Relaxed surfaces of Pt6Cu5As (Immm)

Miller indices refer to the conventional cell with roughly a = 4.0 Å, b = 7.0 Å, c = 12.0 Å. A slab's termination, or an adsorbate's site, needn't be the most stable one. Unless it was free, the lattice is the bulk crystal's, which may come from another functional.

A (123) slab (4 As, 20 Cu and 24 Pt atoms), relaxed in RPBE:
48
Lattice="7.2732 0 0 1.2757 10.7337 0 0 0 21.1619" pbc="T T F"
Cu 4.9 8.807 6.994
Cu 2.475 5.055 7.213
As 7.367 6.864 7.177
Cu 2.812 10.534 7.198
Cu 6.68 1.619 7.292
Pt 1.957 2.492 7.282
Cu 4.552 3.385 7.297
Pt 7.087 4.278 7.262
Pt 4.868 6.117 7.293
Pt 4.119 0.674 7.382
Pt 2.54 7.714 7.356
Pt 7.544 9.476 7.37
Cu 2.559 1.239 9.407
Pt 0.913 5.779 9.367
Pt 6.008 7.574 9.351
Pt 3.773 9.303 9.37
Pt 0.161 0.28 9.486
Cu 0.463 3.02 9.474
Pt 3.046 3.896 9.519
Cu 5.616 4.798 9.518
As 6.242 10.151 9.461
Pt 5.227 2.093 9.578
Cu 3.48 6.561 9.569
Cu 1.377 8.353 9.625
Cu 1.392 4.391 11.537
Cu 6.562 6.183 11.593
Cu 4.426 7.946 11.644
Pt 6.996 8.848 11.643
Pt 4.815 10.651 11.584
Pt 1.332 1.73 11.676
As 3.8 2.593 11.7
Cu 2.306 9.724 11.688
Cu 6.207 0.771 11.755
Pt 6.269 3.441 11.792
Pt 4.034 5.17 11.811
Pt 1.856 6.965 11.795
Pt 4.647 1.336 13.779
Pt 2.498 3.268 13.792
Pt 7.502 5.03 13.806
Cu 2.086 0.391 13.87
Pt 5.174 6.627 13.869
Cu 7.567 7.689 13.949
Pt 2.955 8.466 13.9
Cu 5.49 9.359 13.865
Pt 8.085 10.252 13.88
Cu 7.23 2.21 13.964
As 2.675 5.88 13.985
Cu 5.142 3.937 14.168

A (123) slab with H added as an adsorbate (4 As, 20 Cu, 1 H and 24 Pt atoms), relaxed in RPBE with the first 24 atoms held:
49
Lattice="7.2732 0 0 1.2757 10.7337 0 0 0 21.1619" pbc="T T F"
Cu 4.9 8.807 5.744
As 7.367 6.864 5.927
Cu 2.812 10.534 5.948
Cu 6.68 1.619 6.042
Pt 1.957 2.492 6.032
Cu 4.552 3.385 6.047
Pt 7.087 4.278 6.012
Cu 2.475 5.055 5.963
Pt 4.868 6.117 6.043
Pt 4.119 0.674 6.132
Pt 2.54 7.714 6.106
Pt 7.544 9.476 6.12
Pt 0.913 5.779 8.117
Pt 6.008 7.574 8.101
Pt 3.773 9.303 8.12
Pt 0.161 0.28 8.236
Cu 2.559 1.239 8.157
Cu 0.463 3.02 8.224
As 6.242 10.151 8.211
Pt 5.227 2.093 8.328
Pt 3.046 3.896 8.269
Cu 5.616 4.798 8.268
Cu 3.48 6.561 8.319
Cu 1.377 8.353 8.375
Cu 1.388 4.39 10.284
Cu 6.575 6.181 10.344
Pt 4.831 10.685 10.338
Pt 1.316 1.727 10.424
As 3.801 2.605 10.418
Cu 4.439 7.96 10.386
Pt 7.002 8.854 10.394
Cu 2.311 9.734 10.434
Cu 6.199 0.754 10.547
Pt 6.264 3.431 10.547
Pt 1.865 6.97 10.534
Pt 4.043 5.179 10.559
Pt 2.519 3.245 12.52
Cu 2.112 0.4 12.629
Pt 4.634 1.369 12.615
Pt 7.525 5.022 12.556
Pt 5.189 6.642 12.604
Pt 2.965 8.472 12.627
Cu 5.495 9.36 12.601
Cu 7.254 2.241 12.729
As 2.687 5.878 12.718
Cu 7.581 7.685 12.684
Pt 8.135 10.245 12.696
Cu 5.145 3.973 12.922
H 6.023 0.781 13.587

A (123) slab with H added as an adsorbate (4 As, 20 Cu, 1 H and 24 Pt atoms), relaxed in RPBE with the first 24 atoms held:
49
Lattice="7.2732 0 0 1.2757 10.7337 0 0 0 21.1619" pbc="T T F"
Cu 4.9 8.807 5.744
As 7.367 6.864 5.927
Cu 2.812 10.534 5.948
Cu 6.68 1.619 6.042
Pt 1.957 2.492 6.032
Cu 4.552 3.385 6.047
Pt 7.087 4.278 6.012
Cu 2.475 5.055 5.963
Pt 4.868 6.117 6.043
Pt 4.119 0.674 6.132
Pt 2.54 7.714 6.106
Pt 7.544 9.476 6.12
Pt 0.913 5.779 8.117
Pt 6.008 7.574 8.101
Pt 3.773 9.303 8.12
Pt 0.161 0.28 8.236
Cu 2.559 1.239 8.157
Cu 0.463 3.02 8.224
As 6.242 10.151 8.211
Pt 5.227 2.093 8.328
Pt 3.046 3.896 8.269
Cu 5.616 4.798 8.268
Cu 3.48 6.561 8.319
Cu 1.377 8.353 8.375
Cu 1.406 4.398 10.288
Cu 6.579 6.188 10.342
Pt 4.822 10.665 10.327
Pt 1.34 1.726 10.435
As 3.807 2.6 10.447
Cu 4.432 7.951 10.394
Pt 6.992 8.853 10.4
Cu 2.309 9.721 10.436
Cu 6.214 0.778 10.494
Pt 6.285 3.445 10.531
Pt 4.045 5.175 10.552
Pt 1.871 6.982 10.569
Pt 4.667 1.366 12.506
Pt 2.503 3.267 12.544
Pt 7.514 5.026 12.557
Pt 5.19 6.606 12.614
Cu 5.518 9.375 12.646
Pt 8.066 10.264 12.622
Cu 2.087 0.433 12.65
Cu 7.242 2.222 12.716
As 2.685 5.885 12.726
Cu 7.574 7.69 12.693
Pt 2.977 8.484 12.681
Cu 5.151 3.941 12.913
H 3.844 9.568 13.627

A (123) slab with H added as an adsorbate (4 As, 20 Cu, 1 H and 24 Pt atoms), relaxed in RPBE with the first 24 atoms held:
49
Lattice="7.2732 0 0 1.2757 10.7337 0 0 0 21.1619" pbc="T T F"
Cu 4.9 8.807 5.744
As 7.367 6.864 5.927
Cu 2.812 10.534 5.948
Cu 6.68 1.619 6.042
Pt 1.957 2.492 6.032
Cu 4.552 3.385 6.047
Pt 7.087 4.278 6.012
Cu 2.475 5.055 5.963
Pt 4.868 6.117 6.043
Pt 4.119 0.674 6.132
Pt 2.54 7.714 6.106
Pt 7.544 9.476 6.12
Pt 0.913 5.779 8.117
Pt 6.008 7.574 8.101
Pt 3.773 9.303 8.12
Pt 0.161 0.28 8.236
Cu 2.559 1.239 8.157
Cu 0.463 3.02 8.224
As 6.242 10.151 8.211
Pt 5.227 2.093 8.328
Pt 3.046 3.896 8.269
Cu 5.616 4.798 8.268
Cu 3.48 6.561 8.319
Cu 1.377 8.353 8.375
Cu 1.401 4.395 10.285
Cu 6.562 6.187 10.346
Pt 4.815 10.647 10.336
Pt 1.333 1.727 10.426
As 3.798 2.594 10.438
Cu 4.429 7.936 10.403
Pt 6.996 8.849 10.391
Cu 2.315 9.714 10.442
Cu 6.208 0.77 10.497
Pt 6.277 3.438 10.533
Pt 1.861 6.979 10.546
Pt 4.047 5.171 10.572
Pt 4.659 1.353 12.516
Pt 2.482 3.243 12.544
Pt 7.479 5.017 12.548
Cu 2.097 0.41 12.628
Cu 5.534 9.404 12.633
Pt 8.107 10.256 12.615
Cu 7.224 2.208 12.717
As 2.642 5.834 12.688
Pt 5.199 6.641 12.684
Cu 7.601 7.685 12.698
Pt 2.97 8.485 12.714
Cu 5.127 3.943 12.904
H 4.53 8.086 13.546

A (123) slab with CH3 added as an adsorbate (4 As, 1 C, 20 Cu, 3 H and 24 Pt atoms), relaxed in RPBE with the first 24 atoms held:
52
Lattice="7.2732 0 0 1.2757 10.7337 0 0 0 21.1619" pbc="T T F"
Cu 4.9 8.807 5.744
As 7.367 6.864 5.927
Cu 2.812 10.534 5.948
Cu 6.68 1.619 6.042
Pt 1.957 2.492 6.032
Cu 4.552 3.385 6.047
Pt 7.087 4.278 6.012
Cu 2.475 5.055 5.963
Pt 4.868 6.117 6.043
Pt 4.119 0.674 6.132
Pt 2.54 7.714 6.106
Pt 7.544 9.476 6.12
Pt 0.913 5.779 8.117
Pt 6.008 7.574 8.101
Pt 3.773 9.303 8.12
Pt 0.161 0.28 8.236
Cu 2.559 1.239 8.157
Cu 0.463 3.02 8.224
As 6.242 10.151 8.211
Pt 5.227 2.093 8.328
Pt 3.046 3.896 8.269
Cu 5.616 4.798 8.268
Cu 3.48 6.561 8.319
Cu 1.377 8.353 8.375
Cu 1.414 4.416 10.291
Cu 6.594 6.2 10.342
Pt 4.817 10.663 10.326
Pt 1.338 1.738 10.424
As 3.81 2.612 10.447
Cu 4.425 7.971 10.42
Pt 7.014 8.86 10.389
Cu 6.216 0.78 10.499
Pt 6.29 3.449 10.528
Pt 4.057 5.186 10.547
Cu 2.333 9.705 10.477
Pt 1.902 7.009 10.574
Pt 4.655 1.346 12.511
Pt 2.502 3.269 12.546
Cu 2.089 0.409 12.602
Pt 7.514 5.038 12.552
Pt 5.19 6.624 12.61
Cu 5.492 9.357 12.586
Pt 8.082 10.27 12.628
Cu 7.237 2.225 12.71
As 2.689 5.874 12.713
Cu 7.571 7.701 12.689
Cu 5.153 3.938 12.903
Pt 2.946 8.48 12.896
C 3.176 8.817 14.959
H 3.297 9.878 15.201
H 4.045 8.255 15.322
H 2.256 8.437 15.424

A (123) slab (5 As, 25 Cu and 30 Pt atoms), relaxed in r2SCAN:
60
Lattice="7.1567 0 0 1.2137 10.5411 0 0 0 23.2288" pbc="T T F"
Cu 4.779 8.68 7.044
Pt 6.966 4.212 7.247
Cu 2.432 4.981 7.226
As 7.211 6.765 7.168
Pt 4.067 0.695 7.339
Cu 6.605 1.595 7.301
Pt 1.936 2.46 7.257
Cu 4.478 3.353 7.289
Pt 4.772 6.027 7.28
Cu 2.741 10.358 7.252
Pt 2.465 7.605 7.352
Pt 7.401 9.344 7.369
Cu 2.523 1.228 9.343
Pt 0.897 5.685 9.324
Pt 5.9 7.456 9.338
Cu 0.476 2.978 9.402
Pt 3.687 9.156 9.405
As 6.092 10.013 9.377
Pt 0.161 0.282 9.504
Pt 5.16 2.068 9.514
Pt 3.012 3.837 9.478
Cu 5.534 4.742 9.453
Cu 3.424 6.47 9.492
Cu 1.329 8.23 9.574
Pt 3.524 0.001 11.548
Cu 1.413 4.362 11.46
Cu 6.507 6.111 11.534
Pt 1.331 1.737 11.574
As 3.778 2.576 11.614
Cu 4.385 7.846 11.614
Pt 6.889 8.784 11.565
Pt 6.225 3.415 11.654
Pt 4.032 5.151 11.68
Pt 1.881 6.909 11.664
Cu 2.263 9.582 11.695
Cu 6.143 0.79 11.769
Pt 2.396 3.084 13.715
Pt 7.395 4.869 13.725
Cu 7.441 7.463 13.655
Cu 5.345 9.223 13.737
Cu 2.022 0.41 13.776
Pt 4.544 1.315 13.75
Cu 7.08 2.174 13.826
Pt 5.082 6.537 13.824
Cu 5.033 3.924 13.886
As 2.678 5.68 13.852
Pt 2.869 8.237 13.891
Pt 7.873 10.008 13.905
Cu 3.078 1.799 15.939
Cu 0.951 3.557 15.928
Pt 3.49 4.456 15.889
Pt 1.369 6.349 15.86
Pt 6.305 8.088 15.877
Pt 3.998 9.666 15.949
Cu 5.124 0.171 16.003
Pt 0.59 0.939 15.982
Pt 5.62 2.691 15.972
Cu 6.029 5.335 15.976
As 1.558 8.928 16.061
Cu 3.99 7.013 16.184

A (011) slab (4 As, 20 Cu and 24 Pt atoms), relaxed in r2SCAN:
48
Lattice="7.1567 0 0 -2.2174 7.6525 0 0 0 26.2782" pbc="T T F"
As 5.189 1.522 7.238
Pt -1.05 5.914 7.81
Pt 0.278 2.15 7.972
Cu 2.651 2.919 8.137
Cu 1.384 6.576 8.216
Pt 5.161 3.603 8.55
Pt 4.023 7.359 8.514
Cu 0.535 4.368 9.142
Cu 1.6 0.38 9.166
Pt 4.044 1.164 9.435
Pt 3.025 5.042 9.487
Cu 5.458 5.745 10.221
Cu 6.495 1.871 10.28
Pt 1.918 2.619 10.589
Pt 0.859 6.476 10.742
Cu 4.459 3.358 11.064
Cu 3.379 7.214 11.051
Pt -0.199 4.078 11.735
Pt 0.915 0.28 11.782
Cu 3.543 1.067 11.96
Cu 2.433 4.81 11.962
Pt 4.772 5.524 12.705
Pt 5.878 1.71 12.771
As 1.173 2.436 13.096
As 0.041 6.21 13.182
Pt 2.493 6.937 13.508
Pt 3.598 3.123 13.573
Cu 5.937 3.837 14.316
Cu 4.827 7.579 14.318
Pt 2.516 0.714 14.496
Pt 1.412 4.569 14.543
Cu 4.991 1.433 15.227
Cu 3.912 5.289 15.214
Pt 0.355 2.17 15.536
Pt -0.704 6.027 15.689
Cu 1.875 6.776 15.998
Cu 2.912 2.901 16.057
Pt 5.345 3.604 16.791
Pt 4.327 7.482 16.843
Cu 1.832 0.614 17.112
Cu 0.679 4.279 17.136
Pt 3.21 5.044 17.729
Pt 4.348 1.288 17.764
Cu -0.17 2.07 18.063
Cu -1.437 5.728 18.141
Pt 0.936 6.497 18.306
Pt 2.263 2.732 18.468
As 3.181 7.125 19.04

A (100) slab (6 As, 30 Cu and 36 Pt atoms), relaxed in r2SCAN:
72
Lattice="7.0079 0 0 0 11.8276 0 0 0 24.1791" pbc="T T F"
As 3.504 0 6.473
Cu 0 3.547 7.037
Cu 0 8.28 7.037
Pt 1.997 1.826 7.187
Pt 5.011 1.826 7.187
Cu 3.504 4.086 7.197
Pt 1.491 5.914 7.183
Pt 5.517 5.914 7.183
Cu 3.504 7.742 7.197
Pt 1.997 10.002 7.187
Pt 5.011 10.002 7.187
Cu 0 0 7.274
Cu 0 1.859 9.04
Cu 3.504 5.914 9.019
Cu 0 9.969 9.04
Pt 1.652 3.895 9.063
Pt 5.356 3.895 9.063
As 0 5.914 9.113
Pt 1.652 7.932 9.063
Pt 5.356 7.932 9.063
Pt 1.844 0 9.201
Pt 5.164 0 9.201
Cu 3.504 2.158 9.2
Cu 3.504 9.669 9.2
Cu 3.504 4.011 11.029
Pt 1.667 5.914 11.028
Pt 5.341 5.914 11.028
Cu 3.504 7.817 11.029
As 3.504 0 11.087
Cu 0 3.724 11.065
Cu 0 8.104 11.065
Cu 0 0 11.165
Pt 1.803 1.944 11.152
Pt 5.205 1.944 11.152
Pt 1.803 9.883 11.152
Pt 5.205 9.883 11.152
Pt 1.701 3.969 13.027
Pt 5.307 3.969 13.027
Cu 3.504 5.914 13.014
Pt 1.701 7.858 13.027
Pt 5.307 7.858 13.027
Cu 0 1.903 13.15
Cu 3.504 2.19 13.114
As 0 5.914 13.092
Cu 3.504 9.638 13.114
Cu 0 9.924 13.15
Pt 1.837 0 13.151
Pt 5.171 0 13.151
Cu 0 3.755 14.979
Pt 1.66 5.914 14.978
Pt 5.348 5.914 14.978
Cu 0 8.072 14.979
As 3.504 0 15.066
Pt 1.852 2.019 15.116
Pt 5.155 2.019 15.116
Cu 3.504 4.055 15.139
Cu 3.504 7.772 15.139
Pt 1.852 9.809 15.116
Pt 5.155 9.809 15.116
Cu 0 0 15.16
Cu 3.504 5.914 16.905
Pt 2.013 0 16.996
Pt 4.995 0 16.996
Cu 0 1.828 16.982
Pt 1.507 4.088 16.992
Pt 5.501 4.088 16.992
Pt 1.507 7.739 16.992
Pt 5.501 7.739 16.992
Cu 0 10 16.982
Cu 3.504 2.367 17.142
Cu 3.504 9.461 17.142
As 0 5.914 17.706

A (001) slab (2 As, 10 Cu and 12 Pt atoms), relaxed in r2SCAN with the first 8 atoms held:
24
Lattice="3.9836 0 0 0 7.0079 0 0 0 24.1548" pbc="T T F"
As 0 0 11.131
Pt 1.992 1.654 11.131
Cu 0 3.504 11.131
Pt 1.992 5.353 11.131
Cu 1.992 3.504 13.024
Pt 0 1.676 13.082
Pt 0 5.332 13.082
Cu 1.992 0 13.332
Cu 0 0 7.188
Pt 1.992 1.911 7.279
Cu 0 3.504 7.281
Pt 1.992 5.097 7.279
Cu 1.992 0 8.907
Pt 0 1.694 9.189
Pt 0 5.314 9.189
Cu 1.992 3.504 9.287
Cu 0 3.504 14.824
Pt 1.992 1.862 15.081
Pt 1.992 5.146 15.081
Cu 0 0 15.206
Cu 1.992 0 16.882
Pt 0 1.961 16.996
Pt 0 5.047 16.996
As 1.992 3.504 17.124
